Relaxed structures from a DFT study of these cases:
- HfCl4 adsorbed on a full inhibitor layer of 3-hexyne (bound by hexyne → C6H9* + ½ H2; 3.0 per nm²) on bare Pt(111)
- HfCl4 adsorbed on a full inhibitor layer of 3-hexyne (bound by hexyne → C6H9* + ½ H2; 3.0 per nm²), less one molecule per cell, on bare Pt(111)
- the reaction HfCl4 → HfCl3* + Cl* at a full inhibitor layer of 3-hexyne (bound by hexyne → C6H9* + ½ H2; 3.0 per nm²), less one molecule per cell, on bare Pt(111)

They can include metastable forms and reference structures, such as a clean host or a free molecule. Learned potentials proposed many of the starting structures, and made any amorphous part.

A slab (C24Cl4H36HfPt100), relaxed in r2SCAN+rVV10 with the first 50 atoms held:
165
Lattice="13.878 0 0 -6.939 12.0187 0 0 0 25" pbc="T T F"
Pt 0 1.602 6
Pt 2.776 1.602 6
Pt 5.551 1.602 6
Pt 8.327 1.602 6
Pt 11.102 1.602 6
Pt -1.388 4.006 6
Pt 1.388 4.006 6
Pt 4.163 4.006 6
Pt 6.939 4.006 6
Pt 9.715 4.006 6
Pt -2.776 6.41 6
Pt 0 6.41 6
Pt 2.776 6.41 6
Pt 5.551 6.41 6
Pt 8.327 6.41 6
Pt -4.163 8.814 6
Pt -1.388 8.814 6
Pt 1.388 8.814 6
Pt 4.163 8.814 6
Pt 6.939 8.814 6
Pt -5.551 11.217 6
Pt -2.776 11.217 6
Pt 0 11.217 6
Pt 2.776 11.217 6
Pt 5.551 11.217 6
Pt 1.388 0.801 8.266
Pt 4.163 0.801 8.266
Pt 6.939 0.801 8.266
Pt 9.715 0.801 8.266
Pt 12.49 0.801 8.266
Pt 0 3.205 8.266
Pt 2.776 3.205 8.266
Pt 5.551 3.205 8.266
Pt 8.327 3.205 8.266
Pt 11.102 3.205 8.266
Pt -1.388 5.609 8.266
Pt 1.388 5.609 8.266
Pt 4.163 5.609 8.266
Pt 6.939 5.609 8.266
Pt 9.715 5.609 8.266
Pt -2.776 8.012 8.266
Pt 0 8.012 8.266
Pt 2.776 8.012 8.266
Pt 5.551 8.012 8.266
Pt 8.327 8.012 8.266
Pt -4.163 10.416 8.266
Pt -1.388 10.416 8.266
Pt 1.388 10.416 8.266
Pt 4.163 10.416 8.266
Pt 6.939 10.416 8.266
Pt 11.102 0.018 10.5
Pt 1.39 2.413 10.507
Pt 4.15 2.375 10.511
Pt 9.655 2.437 10.521
Pt -1.409 2.457 10.503
Pt 2.753 4.847 10.524
Pt 5.489 4.797 10.513
Pt 8.282 4.806 10.486
Pt 11.086 4.831 10.517
Pt -4.098 7.24 10.549
Pt -1.347 7.222 10.518
Pt 6.909 7.232 10.477
Pt 2.75 9.636 10.531
Pt 5.533 9.622 10.522
Pt 8.317 9.621 10.53
Pt -2.785 9.666 10.504
Pt 0.011 9.652 10.529
Pt 2.756 0.018 10.589
Pt 8.344 0.002 10.614
Pt 6.901 2.388 10.57
Pt 0.043 4.81 10.591
Pt 1.37 7.224 10.615
Pt 4.127 7.251 10.583
Pt -1.422 12.007 10.599
Pt 6.955 11.98 10.6
Pt -0.111 1.643 12.726
Pt 10.999 1.704 12.728
Pt 8.281 6.457 12.657
Pt -1.431 8.938 12.73
Pt -1.476 4.025 12.849
Pt 4.072 4 12.781
Pt 6.833 3.962 12.799
Pt 5.426 6.441 12.763
Pt -4.238 8.805 12.802
Pt 2.674 1.586 12.87
Pt 5.47 1.6 12.939
Pt 9.57 4.039 12.862
Pt 1.269 4.07 12.933
Pt -2.83 6.5 12.879
Pt 6.802 8.795 12.85
Pt 1.292 8.885 12.917
Pt 4.053 8.865 12.872
Pt 5.517 11.308 12.858
Pt 8.251 1.645 12.962
Pt -0.034 6.519 12.959
Pt 2.703 6.492 12.993
Pt -5.663 11.236 13.032
Pt -0.075 11.3 12.958
Pt 2.684 11.341 12.96
Pt -2.82 11.258 13.066
C 2.887 3.88 14.397
C -1.992 5.126 14.426
C -4.818 9.812 14.43
C 3.585 10.04 14.438
C 2.161 2.7 14.456
C -1.336 6.353 14.493
C 4.354 11.202 14.471
C -3.959 10.88 14.656
Cl 6.402 5.382 14.791
C 9.539 4.556 14.869
H 9.137 5.569 14.933
C 6.812 8.772 14.908
C 3.002 6.297 15.029
C 1.352 9.039 14.969
Hf 6.915 1.073 15.238
H 6.093 9.532 15.198
H 0.577 9.757 15.198
H 11.641 1.111 15.304
H 3.889 6.879 15.28
H 6.466 7.802 15.257
H -0.569 2.896 15.356
H 8.87 3.871 15.375
C 10.944 4.529 15.429
H 1.053 8.078 15.369
H -1.108 8.272 15.413
C 8.191 9.115 15.439
H 1.115 1.181 15.5
C 3.139 4.855 15.489
H 2.127 6.751 15.482
C 2.694 9.515 15.515
H 11.241 3.499 15.638
C 11.475 0.087 15.652
C 1.439 2.206 15.679
C -1.428 7.265 15.689
H 8.719 8.204 15.745
H 4.156 4.668 15.844
H 3.846 0.291 16
H -2.487 7.35 15.964
H 3.219 8.703 16.028
C -3.757 11.448 16.028
H 6.627 11.63 15.974
C 0.223 3.027 16.096
H 10.549 0.103 16.231
H 0.438 4.095 16.151
Cl 5.3 2.404 16.34
H 2.468 4.646 16.331
H 8.086 9.743 16.333
H 2.523 10.302 16.263
H -2.899 5.08 16.379
H -4.724 11.807 16.395
Cl 8.745 1.852 16.538
H 2.182 2.185 16.486
C 5.697 11.67 16.545
H 0.412 6.565 16.624
H -2.432 9.807 16.568
Cl -0.245 11.253 16.706
C -0.63 6.755 16.888
C -3.24 10.385 17.008
H 5.518 10.683 16.979
H -0.142 2.694 17.07
H -1.041 5.821 17.276
H -4.027 9.699 17.315
H 12.757 0.362 17.364
H -0.644 7.496 17.69
H -2.848 10.876 17.899

A slab (C24Cl4H36HfPt100), relaxed in r2SCAN+rVV10 with the first 50 atoms held:
165
Lattice="13.878 0 0 -6.939 12.0187 0 0 0 25" pbc="T T F"
Pt 0 1.602 6
Pt 2.776 1.602 6
Pt 5.551 1.602 6
Pt 8.327 1.602 6
Pt 11.102 1.602 6
Pt -1.388 4.006 6
Pt 1.388 4.006 6
Pt 4.163 4.006 6
Pt 6.939 4.006 6
Pt 9.715 4.006 6
Pt -2.776 6.41 6
Pt 0 6.41 6
Pt 2.776 6.41 6
Pt 5.551 6.41 6
Pt 8.327 6.41 6
Pt -4.163 8.814 6
Pt -1.388 8.814 6
Pt 1.388 8.814 6
Pt 4.163 8.814 6
Pt 6.939 8.814 6
Pt -5.551 11.217 6
Pt -2.776 11.217 6
Pt 0 11.217 6
Pt 2.776 11.217 6
Pt 5.551 11.217 6
Pt 1.388 0.801 8.266
Pt 4.163 0.801 8.266
Pt 6.939 0.801 8.266
Pt 9.715 0.801 8.266
Pt 12.49 0.801 8.266
Pt 0 3.205 8.266
Pt 2.776 3.205 8.266
Pt 5.551 3.205 8.266
Pt 8.327 3.205 8.266
Pt 11.102 3.205 8.266
Pt -1.388 5.609 8.266
Pt 1.388 5.609 8.266
Pt 4.163 5.609 8.266
Pt 6.939 5.609 8.266
Pt 9.715 5.609 8.266
Pt -2.776 8.012 8.266
Pt 0 8.012 8.266
Pt 2.776 8.012 8.266
Pt 5.551 8.012 8.266
Pt 8.327 8.012 8.266
Pt -4.163 10.416 8.266
Pt -1.388 10.416 8.266
Pt 1.388 10.416 8.266
Pt 4.163 10.416 8.266
Pt 6.939 10.416 8.266
Pt 11.114 0.001 10.489
Pt 1.395 2.422 10.507
Pt 4.148 2.377 10.503
Pt 9.658 2.406 10.496
Pt -1.399 2.464 10.504
Pt 5.504 4.801 10.509
Pt 8.302 4.795 10.506
Pt 11.091 4.822 10.525
Pt 2.758 4.853 10.522
Pt -1.368 7.219 10.509
Pt 6.925 7.216 10.496
Pt 0.012 9.638 10.528
Pt 2.752 9.628 10.539
Pt 5.537 9.611 10.519
Pt 8.315 9.617 10.532
Pt -2.795 9.654 10.498
Pt 2.756 0.023 10.599
Pt 6.905 2.372 10.552
Pt 0.039 4.815 10.599
Pt -4.142 7.212 10.59
Pt 1.361 7.229 10.612
Pt 4.116 7.255 10.579
Pt -6.911 11.986 10.598
Pt -1.427 11.995 10.582
Pt 1.408 12.002 10.606
Pt -0.098 1.661 12.73
Pt 11.034 1.666 12.688
Pt 5.411 6.463 12.736
Pt -1.431 8.95 12.72
Pt 6.867 3.915 12.761
Pt 4.118 4 12.76
Pt 9.621 3.964 12.845
Pt 8.322 6.424 12.755
Pt -4.22 8.812 12.808
Pt 6.813 8.797 12.845
Pt 5.55 11.303 12.837
Pt 2.652 1.618 12.897
Pt 5.461 1.59 12.903
Pt -1.468 4.037 12.908
Pt 1.292 4.093 12.921
Pt -2.836 6.499 12.871
Pt -0.039 6.537 12.942
Pt 4.062 8.871 12.9
Pt -0.079 11.283 12.923
Pt 2.7 11.328 12.95
Pt 8.247 1.598 12.96
Pt 2.696 6.504 12.993
Pt 1.304 8.895 12.954
Pt -5.642 11.235 13.035
Pt -2.839 11.271 13.065
C 3.026 3.891 14.41
C -2.042 5.23 14.424
C 3.622 10.089 14.448
C 2.161 2.813 14.467
C -1.338 6.439 14.475
C -4.783 9.771 14.452
C 4.415 11.236 14.462
C -4.042 10.93 14.643
Cl 6.874 5.537 14.666
C 9.825 3.802 14.898
C 6.821 8.815 14.904
C 2.765 6.242 15.04
C 1.418 9.032 15.013
H 10.131 2.775 15.075
Hf 6.796 0.994 15.206
H 11.807 1.147 15.245
H 6.192 9.656 15.175
H 8.843 3.946 15.342
H 1.719 6.276 15.342
H 6.37 7.899 15.281
H -1.068 8.39 15.329
H 0.594 9.679 15.276
C 3.361 4.911 15.445
H 1.222 8.041 15.401
C 8.228 9.029 15.431
H 0.813 1.51 15.469
H -0.399 3.627 15.465
C 10.847 4.774 15.451
H 4.448 4.981 15.506
H 3.318 7.075 15.471
C 2.727 9.612 15.543
C 11.564 0.147 15.62
C -1.463 7.415 15.619
H 8.711 8.064 15.627
C 1.371 2.423 15.689
H -2.534 7.572 15.798
H 3.656 0.465 15.888
H 10.351 5.667 15.853
H 6.687 11.606 16.011
C -3.99 11.661 15.955
H 1.968 0.099 16.083
H 3.275 8.876 16.143
H 10.629 0.233 16.179
C 0.387 3.468 16.204
H 2.51 10.455 16.214
Cl 5.326 2.489 16.308
H 11.381 4.307 16.291
H 0.86 4.429 16.401
H 3.006 4.594 16.435
H 8.179 9.567 16.383
Cl -0.745 11.09 16.435
H 2.102 2.19 16.472
C 5.742 11.698 16.554
Cl 8.582 1.453 16.699
H 0.263 6.76 16.781
C -0.805 6.937 16.913
H -3.177 9.876 16.949
H 5.512 10.731 17.006
H -0.067 3.116 17.134
C -3.708 10.794 17.198
H -1.254 6.011 17.274
H 12.812 0.406 17.359
H -0.922 7.699 17.685
H -4.627 10.526 17.719
H -3.083 11.352 17.894
